Relaxed structures from a DFT study of Al on Si's site at the C core of the basal 30° Shockley partial in SiC (P63mc)

They can include metastable forms and reference structures, such as a clean host or a free molecule. Learned potentials proposed many of the starting structures, and made any amorphous part.

The defect in the dipole's cell (AlC448Si447, charge -1), relaxed in r2SCAN:
896
Lattice="19.1785 -20.1684 -0.681 18.2296 20.1684 0.7312 0 0 12.3107" pbc="T T T"
Si 20.818 -2.199 0.133
C 15.399 -0.332 0.086
Si 11.862 0.266 0.05
C 17.268 -17.957 0.191
Si 20.835 -17.333 0.195
C 20.885 -15.442 0.249
C 20.898 -5.353 0.242
Si 19.106 -4.729 0.229
C 19.054 -2.834 0.159
C 24.433 -2.799 0.185
Si 15.491 -2.219 0.193
Si 26.209 -2.136 0.197
C 15.552 -15.434 0.285
Si 19.114 -14.809 0.26
C 19.14 -12.913 0.291
C 24.5 -12.926 0.314
Si 15.585 -12.288 0.325
Si 20.927 -12.291 0.292
C 15.593 -10.404 0.325
C 20.932 -10.398 0.303
Si 17.37 -9.772 0.302
Si 22.716 -9.763 0.324
C 17.363 -7.88 0.285
C 22.707 -7.86 0.318
Si 15.583 -7.26 0.299
Si 20.92 -7.244 0.284
C 15.564 -5.377 0.272
Si 13.782 -4.756 0.311
Si 24.474 -4.696 0.279
C 13.744 -2.867 0.274
Si 10.247 -2.315 0.335
C 13.806 -12.903 0.364
C 10.257 -10.391 0.427
C 26.287 -10.398 0.383
Si 12.037 -9.774 0.376
C 12.033 -7.893 0.356
Si 10.253 -7.284 0.417
Si 26.285 -7.211 0.392
C 10.249 -5.415 0.421
C 26.281 -5.298 0.359
Si 28.071 -9.768 0.451
C 28.067 -7.853 0.477
Si 8.478 -4.783 0.495
Si 29.895 -4.698 0.543
C 8.483 -2.908 0.533
C 31.673 -5.349 0.596
C 29.939 -2.8 0.603
Si 4.998 -2.221 0.649
Si 8.648 0.252 0.576
C 3.217 -2.846 0.665
Si 31.753 -2.191 0.689
C 5.071 -0.329 0.746
C 31.879 -0.296 0.836
Si 3.325 0.312 0.776
Si 35.42 0.321 0.837
Si 30.142 0.345 0.91
C 8.787 2.081 0.912
C 3.421 2.202 0.872
Si 7.05 2.776 0.924
C 30.202 2.243 1.025
Si 33.739 2.846 0.961
C 7.089 4.684 0.998
Si 5.309 5.334 0.966
Si 7.112 7.862 1.042
Si 28.48 2.972 1.142
Si 10.692 5.306 1.135
Si 32.018 5.375 1.07
C 10.696 7.229 1.115
C 28.491 4.828 1.163
Si 26.71 5.421 1.241
C 26.709 7.298 1.232
Si 12.472 7.856 1.205
Si 28.488 7.905 1.173
C 12.467 9.759 1.216
Si 24.926 10.399 1.228
C 24.928 12.279 1.223
Si 12.472 12.923 1.248
C 24.999 2.253 1.316
C 12.498 4.682 1.264
C 23.183 4.753 1.323
Si 16.075 5.347 1.33
Si 21.404 5.372 1.343
C 16.053 7.245 1.285
C 21.384 7.264 1.31
Si 17.826 7.874 1.305
Si 23.153 7.897 1.285
C 17.818 9.765 1.293
C 23.149 9.776 1.266
Si 14.248 10.39 1.262
Si 19.595 10.398 1.292
C 14.254 12.293 1.282
C 19.603 12.291 1.299
Si 17.827 12.914 1.308
Si 23.158 12.908 1.27
C 17.851 14.804 1.339
C 23.172 14.789 1.3
Si 16.08 15.438 1.338
Si 21.409 15.431 1.336
Si 25.074 0.353 1.438
C 14.36 2.189 1.417
C 19.71 2.215 1.429
Si 12.532 2.775 1.377
Si 17.92 2.836 1.428
Si 23.224 2.865 1.372
C 17.867 4.725 1.359
C 16.131 17.334 1.4
Si 17.921 17.964 1.416
C 23.344 -0.297 1.527
Si 19.808 0.32 1.535
C 18 19.859 1.495
C 18.062 -0.322 1.575
Si 14.452 0.299 1.599
C 19.928 -17.959 1.719
Si 18.166 -17.329 1.739
C 16.395 -2.847 1.732
C 21.731 -2.822 1.695
Si 18.15 -2.21 1.686
Si 23.502 -2.181 1.689
C 12.668 -0.361 1.69
C 18.214 -15.439 1.793
Si 16.447 -14.805 1.824
Si 21.795 -14.817 1.797
C 21.818 -12.916 1.829
Si 18.253 -12.29 1.835
C 18.26 -10.402 1.84
Si 20.04 -9.768 1.839
C 14.695 -7.881 1.847
C 20.032 -7.872 1.825
Si 18.249 -7.253 1.817
C 18.227 -5.365 1.781
C 23.582 -5.333 1.82
Si 16.442 -4.739 1.793
Si 21.783 -4.718 1.776
C 27.207 -2.72 1.816
Si 12.828 -2.234 1.805
C 16.471 -12.913 1.855
Si 12.924 -12.274 1.914
Si 23.608 -12.296 1.851
C 12.928 -10.398 1.906
C 23.61 -10.395 1.869
Si 14.703 -9.771 1.867
Si 25.395 -9.759 1.914
C 25.388 -7.845 1.92
Si 12.913 -7.265 1.883
Si 23.599 -7.23 1.861
C 12.895 -5.381 1.867
Si 11.113 -4.755 1.943
Si 27.191 -4.654 1.904
C 11.066 -2.833 1.949
Si 9.364 -9.774 1.975
C 9.362 -7.9 1.962
Si 7.589 -7.275 2.022
Si 28.965 -7.224 2.034
C 7.597 -5.403 2.045
C 28.975 -5.316 2.051
Si 5.838 -4.749 2.105
Si 7.665 -2.253 2.118
Si 29.051 -2.159 2.144
Si 32.581 -4.722 2.159
C 5.874 -2.859 2.163
C 32.631 -2.824 2.227
Si 2.347 -2.208 2.215
C 7.823 -0.37 2.196
Si 34.431 -2.201 2.266
C 2.417 -0.315 2.292
Si 0.667 0.319 2.315
Si 6.029 0.289 2.277
Si 27.636 0.551 2.348
C 34.519 -0.306 2.365
Si 32.762 0.33 2.402
C 6.123 2.174 2.443
Si 4.349 2.817 2.429
C 29.274 -0.292 2.455
C 32.844 2.22 2.495
C 4.393 4.713 2.488
Al 9.79 2.717 2.594
Si 31.093 2.862 2.566
C 9.792 4.734 2.631
C 31.125 4.751 2.615
Si 8.016 5.316 2.563
C 7.999 7.237 2.585
C 27.62 2.37 2.705
Si 29.37 5.419 2.694
C 29.377 7.296 2.704
Si 9.793 7.846 2.653
C 9.787 9.759 2.68
Si 11.569 10.393 2.746
Si 25.852 2.919 2.825
C 25.828 4.792 2.798
Si 13.391 5.327 2.804
Si 24.054 5.397 2.845
C 13.375 7.234 2.761
C 24.043 7.282 2.821
Si 15.151 7.864 2.812
Si 20.492 7.884 2.847
Si 25.817 7.904 2.777
C 15.144 9.76 2.807
C 20.485 9.769 2.83
C 25.815 9.777 2.759
Si 16.924 10.393 2.829
Si 22.261 10.402 2.81
C 11.569 12.303 2.772
C 16.931 12.291 2.842
C 22.267 12.289 2.811
Si 15.152 12.916 2.831
Si 20.494 12.914 2.839
C 11.706 2.109 2.923
C 22.359 2.23 2.931
C 15.193 4.713 2.87
C 20.529 4.736 2.894
Si 18.745 5.359 2.891
C 18.721 7.254 2.851
C 15.177 14.809 2.862
C 20.515 14.8 2.87
Si 18.748 15.436 2.887
C 18.793 17.329 2.945
C 26.055 -0.246 2.991
Si 22.447 0.335 3.047
C 17.045 2.205 2.977
Si 15.242 2.821 2.954
Si 20.578 2.847 2.953
C 15.407 -0.335 3.132
C 20.701 -0.311 3.094
Si 17.15 0.31 3.089
C 19.052 -2.834 3.239
Si 20.815 -2.199 3.214
C 17.268 -17.957 3.268
Si 20.836 -17.334 3.27
C 20.886 -15.442 3.326
Si 19.115 -14.81 3.337
C 15.564 -5.377 3.346
C 20.897 -5.353 3.322
Si 19.105 -4.729 3.308
C 13.744 -2.869 3.332
C 24.449 -2.786 3.262
Si 15.491 -2.221 3.258
Si 26.237 -2.117 3.281
Si 11.812 0.267 3.299
C 15.552 -15.434 3.362
C 13.806 -12.903 3.442
C 19.14 -12.913 3.369
C 24.498 -12.923 3.392
Si 15.586 -12.288 3.401
Si 20.927 -12.291 3.369
C 15.593 -10.404 3.4
C 20.932 -10.398 3.38
Si 17.37 -9.772 3.379
Si 22.716 -9.764 3.402
C 12.034 -7.893 3.434
C 17.363 -7.88 3.361
C 22.706 -7.862 3.396
Si 15.584 -7.261 3.376
Si 20.919 -7.244 3.362
C 26.283 -5.298 3.435
Si 13.783 -4.757 3.384
Si 24.48 -4.689 3.356
C 10.257 -10.39 3.505
C 26.287 -10.398 3.464
Si 12.037 -9.774 3.452
Si 28.071 -9.768 3.528
Si 10.253 -7.286 3.485
Si 26.286 -7.211 3.469
C 10.248 -5.418 3.491
C 28.067 -7.852 3.554
Si 8.476 -4.788 3.584
Si 29.893 -4.699 3.626
C 8.474 -2.919 3.646
Si 10.229 -2.307 3.598
C 31.672 -5.349 3.675
C 3.218 -2.846 3.736
C 29.935 -2.802 3.693
Si 4.999 -2.221 3.719
Si 31.748 -2.187 3.774
C 5.079 -0.329 3.791
Si 3.329 0.312 3.833
C 31.859 -0.292 3.933
Si 8.593 0.28 3.851
Si 35.422 0.321 3.915
C 3.423 2.201 3.947
Si 30.102 0.353 4.005
Si 7.05 2.795 4.032
Si 33.74 2.846 4.038
Si 5.305 5.34 4.043
C 8.777 2.115 4.147
C 30.205 2.241 4.109
C 7.081 4.697 4.075
Si 32.019 5.375 4.147
Si 7.111 7.863 4.117
C 10.221 -0.503 4.158
Si 28.475 2.929 4.229
C 28.486 4.804 4.245
Si 10.692 5.304 4.186
C 10.695 7.227 4.208
C 12.505 4.692 4.335
Si 26.712 5.416 4.319
C 26.71 7.295 4.31
Si 12.472 7.855 4.286
Si 28.487 7.907 4.251
C 12.467 9.759 4.295
C 23.149 9.776 4.343
Si 14.248 10.39 4.34
Si 24.926 10.4 4.305
C 24.928 12.28 4.299
Si 12.472 12.923 4.326
Si 23.158 12.909 4.345
C 24.999 2.262 4.39
Si 12.552 2.79 4.426
Si 23.225 2.866 4.447
C 17.866 4.724 4.438
C 23.183 4.754 4.4
Si 16.074 5.346 4.408
Si 21.404 5.373 4.42
C 16.052 7.245 4.363
C 21.384 7.265 4.387
Si 17.826 7.874 4.383
Si 23.153 7.897 4.362
C 17.818 9.765 4.37
Si 19.595 10.398 4.37
C 14.253 12.293 4.36
C 19.603 12.291 4.377
Si 17.827 12.914 4.386
C 17.852 14.804 4.417
C 23.173 14.79 4.373
Si 16.081 15.438 4.416
Si 21.41 15.431 4.412
Si 25.114 0.37 4.498
C 14.38 2.192 4.51
C 19.708 2.215 4.508
Si 17.917 2.834 4.508
C 16.131 17.333 4.477
Si 17.922 17.964 4.494
C 23.365 -0.288 4.587
Si 19.798 0.32 4.615
C 18.001 19.858 4.573
C 18.044 -0.321 4.657
Si 14.54 0.299 4.667
C 19.93 -17.961 4.796
Si 18.167 -17.33 4.816
C 16.385 -2.843 4.811
C 21.735 -2.819 4.77
Si 18.143 -2.209 4.765
Si 23.506 -2.173 4.762
C 12.856 -0.376 4.756
C 18.214 -15.44 4.871
Si 16.447 -14.805 4.902
Si 21.791 -14.812 4.876
C 16.47 -12.912 4.933
C 21.816 -12.913 4.907
Si 18.252 -12.29 4.912
Si 23.607 -12.295 4.929
C 18.26 -10.402 4.918
C 23.61 -10.395 4.948
Si 14.708 -9.777 4.945
Si 20.04 -9.768 4.916
C 14.706 -7.894 4.925
C 20.03 -7.872 4.903
Si 18.247 -7.252 4.894
Si 23.599 -7.23 4.937
C 12.929 -5.42 4.944
C 18.223 -5.364 4.859
C 23.584 -5.333 4.894
Si 16.437 -4.737 4.871
Si 21.785 -4.716 4.852
C 27.198 -2.729 4.897
Si 12.876 -2.26 4.882
Si 12.924 -12.274 4.991
C 12.929 -10.397 4.984
Si 25.395 -9.759 4.992
C 9.365 -7.892 5.04
C 25.388 -7.845 4.998
Si 12.93 -7.285 4.961
Si 11.154 -4.835 5.017
Si 27.189 -4.657 4.982
C 11.169 -3.009 5.019
Si 9.366 -9.77 5.053
Si 7.588 -7.277 5.101
Si 28.965 -7.225 5.112
C 7.589 -5.407 5.125
C 28.973 -5.32 5.13
Si 5.827 -4.757 5.183
Si 32.582 -4.723 5.236
C 5.84 -2.875 5.242
Si 7.6 -2.253 5.2
Si 29.022 -2.147 5.223
C 32.636 -2.827 5.303
Si 2.354 -2.209 5.292
Si 34.433 -2.201 5.342
C 7.609 -0.374 5.298
C 2.434 -0.314 5.369
C 34.526 -0.306 5.44
Si 0.674 0.317 5.392
Si 5.929 0.303 5.368
C 29.162 -0.261 5.515
Si 32.774 0.331 5.47
C 6.086 2.188 5.528
Si 4.33 2.829 5.511
C 32.848 2.221 5.573
Si 31.096 2.864 5.64
C 4.385 4.721 5.566
Si 8.006 5.307 5.632
Si 9.783 2.73 5.669
C 9.797 4.654 5.701
C 31.127 4.752 5.691
C 8.008 7.225 5.662
Si 9.795 7.851 5.731
C 27.592 2.374 5.779
Si 29.372 5.422 5.764
C 13.376 7.231 5.842
C 29.378 7.297 5.778
C 9.786 9.761 5.759
C 25.816 9.779 5.836
Si 11.569 10.393 5.824
C 10.245 -0.516 5.899
Si 25.838 2.929 5.9
C 25.822 4.798 5.878
Si 13.39 5.324 5.88
Si 24.051 5.401 5.923
C 18.722 7.255 5.929
C 24.042 7.284 5.899
Si 15.152 7.864 5.89
Si 20.493 7.884 5.924
Si 25.818 7.905 5.854
C 15.144 9.759 5.885
C 20.486 9.77 5.908
Si 16.924 10.393 5.907
Si 22.262 10.402 5.887
C 11.569 12.303 5.85
C 16.931 12.29 5.92
C 22.268 12.291 5.888
Si 15.152 12.915 5.908
Si 20.495 12.915 5.916
C 15.178 14.807 5.939
C 20.517 14.801 5.947
C 25.949 -0.284 6.047
C 11.641 2.152 5.958
C 22.362 2.23 6.008
Si 15.244 2.823 6.037
Si 20.58 2.847 6.031
C 15.193 4.714 5.952
C 20.53 4.736 5.972
Si 18.745 5.36 5.969
Si 18.749 15.436 5.965
C 18.796 17.33 6.023
Si 22.458 0.336 6.114
Si 27.59 0.555 6.141
C 17.045 2.206 6.063
C 15.401 -0.332 6.246
C 20.71 -0.311 6.167
Si 11.869 0.267 6.199
Si 17.148 0.312 6.189
C 17.267 -17.957 6.346
C 19.054 -2.834 6.314
C 24.433 -2.799 6.341
Si 15.492 -2.218 6.35
Si 20.818 -2.199 6.289
Si 20.832 -17.333 6.351
C 15.551 -15.434 6.441
C 20.885 -15.442 6.404
Si 19.114 -14.809 6.415
C 19.14 -12.913 6.446
Si 20.927 -12.29 6.447
C 17.363 -7.88 6.44
Si 20.92 -7.244 6.439
C 15.564 -5.377 6.427
C 20.898 -5.353 6.398
Si 19.106 -4.729 6.385
Si 24.474 -4.696 6.434
C 13.745 -2.866 6.432
Si 26.209 -2.136 6.352
C 13.805 -12.903 6.52
C 24.501 -12.926 6.47
Si 15.585 -12.288 6.48
C 15.593 -10.404 6.481
C 20.932 -10.398 6.458
C 26.288 -10.402 6.54
Si 12.037 -9.774 6.531
Si 17.37 -9.772 6.458
Si 22.715 -9.763 6.479
C 12.034 -7.893 6.512
C 22.707 -7.86 6.473
Si 15.583 -7.26 6.454
Si 26.285 -7.211 6.548
C 26.281 -5.297 6.514
Si 13.782 -4.755 6.467
Si 10.249 -2.315 6.49
C 10.257 -10.391 6.583
Si 28.071 -9.767 6.607
C 28.066 -7.853 6.633
Si 10.253 -7.285 6.572
C 10.25 -5.416 6.576
Si 8.479 -4.785 6.651
Si 29.895 -4.698 6.699
C 8.486 -2.912 6.69
Si 8.664 0.252 6.74
C 31.673 -5.349 6.752
C 3.217 -2.847 6.82
C 29.939 -2.8 6.759
Si 4.997 -2.222 6.804
Si 31.753 -2.191 6.845
C 5.068 -0.33 6.902
Si 3.323 0.312 6.931
C 31.879 -0.296 6.992
Si 35.42 0.321 6.992
C 3.416 2.202 7.029
Si 30.142 0.345 7.065
C 8.85 2.117 7.15
Si 7.05 2.783 7.09
Si 33.739 2.846 7.116
Si 5.305 5.335 7.119
C 30.202 2.243 7.181
C 7.089 4.685 7.15
Si 32.018 5.375 7.225
Si 7.114 7.859 7.195
Si 28.48 2.972 7.297
C 28.491 4.828 7.319
Si 10.695 5.292 7.273
C 10.69 7.213 7.28
Si 28.488 7.905 7.328
C 12.498 4.684 7.416
Si 26.71 5.421 7.396
C 16.054 7.247 7.441
C 26.709 7.298 7.387
Si 12.472 7.85 7.362
Si 23.153 7.897 7.44
C 12.464 9.755 7.372
C 17.818 9.765 7.448
C 23.149 9.775 7.421
Si 14.247 10.389 7.417
Si 19.596 10.398 7.448
Si 24.926 10.399 7.383
C 14.253 12.291 7.437
C 24.928 12.279 7.378
Si 12.472 12.923 7.404
Si 23.158 12.908 7.425
C 25 2.253 7.471
Si 12.521 2.783 7.508
Si 23.224 2.865 7.528
C 17.868 4.726 7.516
C 23.183 4.753 7.478
Si 16.076 5.349 7.485
Si 21.404 5.372 7.499
C 21.384 7.264 7.465
Si 17.827 7.875 7.461
C 19.603 12.292 7.455
Si 17.827 12.914 7.463
C 17.851 14.804 7.494
C 23.172 14.789 7.456
Si 16.08 15.438 7.494
Si 21.409 15.43 7.492
Si 25.074 0.353 7.593
C 14.344 2.189 7.581
C 19.711 2.216 7.586
Si 17.921 2.837 7.586
C 16.13 17.334 7.555
Si 17.921 17.963 7.572
C 17.999 19.859 7.649
C 18.063 -0.322 7.732
C 23.344 -0.297 7.682
Si 19.808 0.32 7.692
Si 18.151 -2.21 7.842
Si 23.502 -2.181 7.845
Si 14.452 0.299 7.757
C 19.925 -17.959 7.874
Si 18.164 -17.329 7.894
C 18.213 -15.439 7.949
C 18.227 -5.365 7.936
Si 16.442 -4.739 7.948
Si 21.783 -4.718 7.931
C 16.396 -2.847 7.888
C 21.731 -2.822 7.851
C 12.665 -0.353 7.85
Si 16.446 -14.805 7.979
Si 21.793 -14.816 7.952
C 16.471 -12.913 8.01
C 21.818 -12.916 7.984
Si 18.252 -12.29 7.99
Si 23.608 -12.295 8.006
C 18.26 -10.402 7.995
C 23.61 -10.396 8.024
Si 14.703 -9.771 8.022
Si 20.04 -9.768 7.994
C 14.695 -7.881 8.002
C 20.031 -7.872 7.98
Si 12.913 -7.265 8.039
Si 18.249 -7.253 7.972
Si 23.598 -7.23 8.017
C 12.895 -5.381 8.022
C 23.583 -5.334 7.975
C 27.207 -2.719 7.972
Si 12.828 -2.233 7.962
Si 12.924 -12.274 8.069
C 12.928 -10.398 8.062
Si 9.364 -9.774 8.13
Si 25.395 -9.761 8.069
C 9.362 -7.9 8.117
C 25.388 -7.846 8.076
Si 11.113 -4.757 8.098
Si 27.191 -4.653 8.059
C 11.068 -2.834 8.105
Si 7.589 -7.277 8.177
Si 28.965 -7.223 8.189
C 7.597 -5.404 8.2
C 28.976 -5.316 8.206
Si 5.838 -4.75 8.259
Si 32.581 -4.722 8.315
C 5.874 -2.859 8.317
Si 7.665 -2.259 8.27
Si 29.052 -2.158 8.299
C 7.822 -0.37 8.346
C 32.631 -2.824 8.383
Si 2.346 -2.209 8.37
Si 34.431 -2.201 8.421
C 2.414 -0.315 8.447
Si 6.023 0.286 8.429
C 34.519 -0.305 8.52
Si 0.664 0.318 8.47
Si 27.636 0.551 8.503
C 29.274 -0.292 8.61
Si 32.762 0.33 8.557
C 6.119 2.173 8.596
Si 4.341 2.818 8.583
C 4.392 4.713 8.642
C 32.844 2.22 8.651
Si 31.092 2.862 8.721
Si 8.001 5.306 8.714
C 8.008 7.222 8.74
Si 9.776 2.724 8.766
C 9.792 4.646 8.78
C 31.125 4.751 8.77
Si 29.37 5.419 8.85
Si 9.793 7.846 8.808
C 9.786 9.756 8.835
C 27.621 2.37 8.861
C 13.376 7.23 8.917
C 29.377 7.296 8.859
Si 25.817 7.904 8.933
C 25.815 9.777 8.914
Si 11.569 10.391 8.902
C 11.569 12.302 8.928
Si 25.852 2.918 8.981
C 15.192 4.713 9.025
C 20.529 4.736 9.05
C 25.828 4.792 8.954
Si 13.392 5.326 8.957
Si 18.745 5.36 9.047
Si 24.054 5.397 9.001
C 18.722 7.255 9.006
C 24.043 7.282 8.977
Si 15.153 7.864 8.967
Si 20.493 7.884 9.002
C 15.144 9.759 8.963
C 20.486 9.77 8.985
Si 16.924 10.393 8.985
Si 22.261 10.402 8.965
C 16.931 12.291 8.998
C 22.267 12.289 8.966
Si 15.152 12.914 8.986
Si 20.494 12.914 8.994
C 15.177 14.808 9.017
C 20.515 14.8 9.025
Si 18.748 15.435 9.043
C 26.056 -0.246 9.146
C 11.608 2.136 9.055
C 17.041 2.205 9.133
C 22.36 2.23 9.086
Si 15.237 2.823 9.108
Si 20.58 2.847 9.109
C 18.792 17.329 9.1
C 20.702 -0.312 9.249
Si 17.15 0.31 9.245
Si 22.447 0.335 9.202
C 15.406 -0.335 9.289
C 17.267 -17.956 9.424
Si 20.833 -17.334 9.424
C 19.053 -2.835 9.395
C 24.449 -2.786 9.417
Si 15.492 -2.222 9.414
Si 20.816 -2.199 9.369
Si 26.237 -2.117 9.436
C 15.552 -15.434 9.518
C 20.885 -15.442 9.481
Si 19.114 -14.809 9.492
C 19.14 -12.913 9.524
C 24.499 -12.923 9.547
Si 20.927 -12.291 9.524
C 20.932 -10.398 9.536
Si 17.37 -9.772 9.535
C 17.363 -7.88 9.516
Si 15.583 -7.261 9.532
Si 20.919 -7.245 9.518
C 15.564 -5.377 9.502
C 20.897 -5.354 9.477
Si 13.783 -4.757 9.539
Si 19.106 -4.729 9.464
Si 24.48 -4.689 9.511
C 13.744 -2.868 9.488
Si 11.791 0.256 9.45
C 13.806 -12.903 9.597
Si 15.586 -12.288 9.556
C 15.593 -10.404 9.555
C 26.288 -10.402 9.617
Si 12.037 -9.774 9.607
Si 22.715 -9.764 9.557
C 12.034 -7.894 9.589
C 22.706 -7.862 9.551
Si 10.253 -7.286 9.641
Si 26.286 -7.211 9.624
C 10.248 -5.418 9.646
C 26.283 -5.297 9.59
C 10.257 -10.39 9.661
Si 28.071 -9.767 9.684
C 28.067 -7.853 9.709
Si 8.476 -4.791 9.738
C 31.672 -5.349 9.83
Si 29.893 -4.699 9.781
C 8.473 -2.922 9.798
C 29.935 -2.802 9.849
Si 10.228 -2.316 9.752
C 3.217 -2.846 9.891
Si 4.998 -2.222 9.873
Si 31.748 -2.187 9.929
C 5.075 -0.33 9.943
Si 3.325 0.312 9.987
Si 8.59 0.263 9.99
C 31.859 -0.292 10.088
Si 35.422 0.321 10.07
C 3.418 2.201 10.099
Si 30.102 0.353 10.16
C 8.808 2.137 10.221
Si 7.033 2.799 10.174
Si 33.739 2.846 10.194
C 7.08 4.694 10.23
Si 5.301 5.34 10.199
C 10.216 -0.508 10.312
C 30.205 2.241 10.265
Si 32.019 5.375 10.302
Si 7.113 7.858 10.275
Si 28.475 2.929 10.384
C 28.486 4.804 10.4
Si 10.696 5.292 10.356
C 10.69 7.212 10.355
Si 12.472 7.849 10.44
Si 28.487 7.907 10.406
C 12.465 9.754 10.45
C 25 2.262 10.545
C 12.503 4.688 10.489
Si 26.712 5.416 10.474
C 16.053 7.245 10.518
C 21.384 7.265 10.543
C 26.71 7.295 10.465
Si 17.827 7.874 10.538
Si 23.153 7.897 10.517
C 17.818 9.765 10.526
C 23.149 9.776 10.498
Si 14.247 10.388 10.495
Si 19.596 10.398 10.526
Si 24.926 10.4 10.46
C 14.252 12.291 10.515
C 19.603 12.291 10.533
C 24.928 12.28 10.455
Si 12.471 12.923 10.481
Si 17.827 12.914 10.542
Si 23.158 12.909 10.5
C 23.172 14.79 10.528
Si 12.531 2.794 10.59
Si 23.225 2.866 10.603
C 17.866 4.725 10.593
C 23.183 4.754 10.555
Si 16.074 5.347 10.563
Si 21.405 5.373 10.576
C 17.851 14.804 10.572
Si 16.08 15.438 10.571
Si 21.409 15.431 10.567
C 16.131 17.333 10.632
Si 17.921 17.963 10.65
C 23.365 -0.288 10.743
Si 25.114 0.37 10.653
C 14.359 2.191 10.653
C 19.708 2.215 10.662
Si 17.918 2.834 10.661
C 18 19.858 10.729
C 18.045 -0.321 10.811
Si 14.535 0.297 10.82
Si 19.798 0.32 10.77
C 21.736 -2.82 10.926
Si 18.144 -2.209 10.92
Si 23.507 -2.173 10.917
C 12.846 -0.367 10.907
C 19.93 -17.96 10.952
Si 18.167 -17.33 10.972
C 18.214 -15.44 11.026
Si 21.791 -14.812 11.031
Si 18.247 -7.253 11.05
C 18.224 -5.365 11.014
C 23.584 -5.334 11.049
Si 16.437 -4.737 11.026
Si 21.785 -4.716 11.007
C 16.385 -2.844 10.966
Si 12.873 -2.259 11.037
Si 16.447 -14.805 11.057
C 16.47 -12.912 11.088
C 21.816 -12.913 11.062
Si 12.924 -12.274 11.146
Si 18.252 -12.29 11.068
Si 23.607 -12.296 11.085
C 12.929 -10.397 11.14
C 18.26 -10.402 11.073
C 23.61 -10.395 11.102
Si 14.708 -9.777 11.1
Si 20.04 -9.768 11.072
Si 25.395 -9.759 11.147
C 14.706 -7.894 11.08
C 20.03 -7.872 11.058
Si 12.93 -7.286 11.116
Si 23.599 -7.23 11.092
C 12.928 -5.42 11.099
Si 27.189 -4.657 11.137
C 27.198 -2.73 11.053
Si 9.366 -9.77 11.208
C 9.365 -7.892 11.196
C 25.388 -7.845 11.152
Si 11.153 -4.837 11.173
C 11.167 -3.01 11.174
Si 7.588 -7.277 11.256
Si 28.965 -7.225 11.267
C 7.589 -5.407 11.28
C 28.973 -5.32 11.285
Si 5.827 -4.757 11.338
Si 7.599 -2.253 11.349
Si 32.582 -4.723 11.392
C 5.839 -2.874 11.396
Si 2.354 -2.209 11.448
Si 29.022 -2.147 11.378
C 7.605 -0.371 11.437
C 32.636 -2.827 11.458
Si 34.433 -2.201 11.498
C 2.434 -0.314 11.524
Si 0.674 0.317 11.548
Si 5.925 0.303 11.518
C 34.526 -0.306 11.595
Si 32.774 0.331 11.626
C 29.162 -0.261 11.671
C 6.082 2.187 11.668
C 32.848 2.221 11.728
Si 4.328 2.83 11.659
C 4.385 4.721 11.721
Si 9.778 2.729 11.838
Si 31.097 2.864 11.796
C 31.127 4.752 11.847
Si 8.004 5.306 11.796
C 8.008 7.224 11.819
C 27.592 2.374 11.934
C 9.795 4.652 11.86
Si 29.372 5.422 11.919
C 29.378 7.297 11.933
Si 9.795 7.851 11.886
C 9.786 9.761 11.911
C 25.822 4.798 12.033
Si 13.389 5.321 12.043
C 13.376 7.228 11.995
Si 15.152 7.863 12.045
Si 25.818 7.905 12.009
C 15.144 9.758 12.04
C 25.816 9.779 11.991
Si 11.569 10.392 11.979
Si 22.262 10.402 12.043
C 11.569 12.302 12.005
C 22.268 12.291 12.044
C 10.238 -0.518 12.051
C 11.634 2.153 12.122
Si 25.838 2.929 12.055
C 15.192 4.712 12.105
C 20.53 4.735 12.127
Si 18.745 5.359 12.124
Si 24.051 5.401 12.078
C 18.722 7.255 12.084
C 24.042 7.284 12.054
Si 20.493 7.884 12.08
C 20.486 9.77 12.063
Si 16.924 10.393 12.062
C 16.931 12.29 12.075
Si 15.152 12.915 12.064
Si 20.495 12.915 12.072
C 15.178 14.807 12.095
C 20.517 14.801 12.102
Si 18.749 15.436 12.12
C 25.949 -0.284 12.202
C 17.043 2.205 12.211
C 22.362 2.23 12.163
Si 15.241 2.821 12.187
Si 20.58 2.847 12.186
C 18.796 17.33 12.178
C 20.71 -0.311 12.322
Si 17.146 0.311 12.342
Si 22.458 0.336 12.27
Si 27.59 0.555 12.297
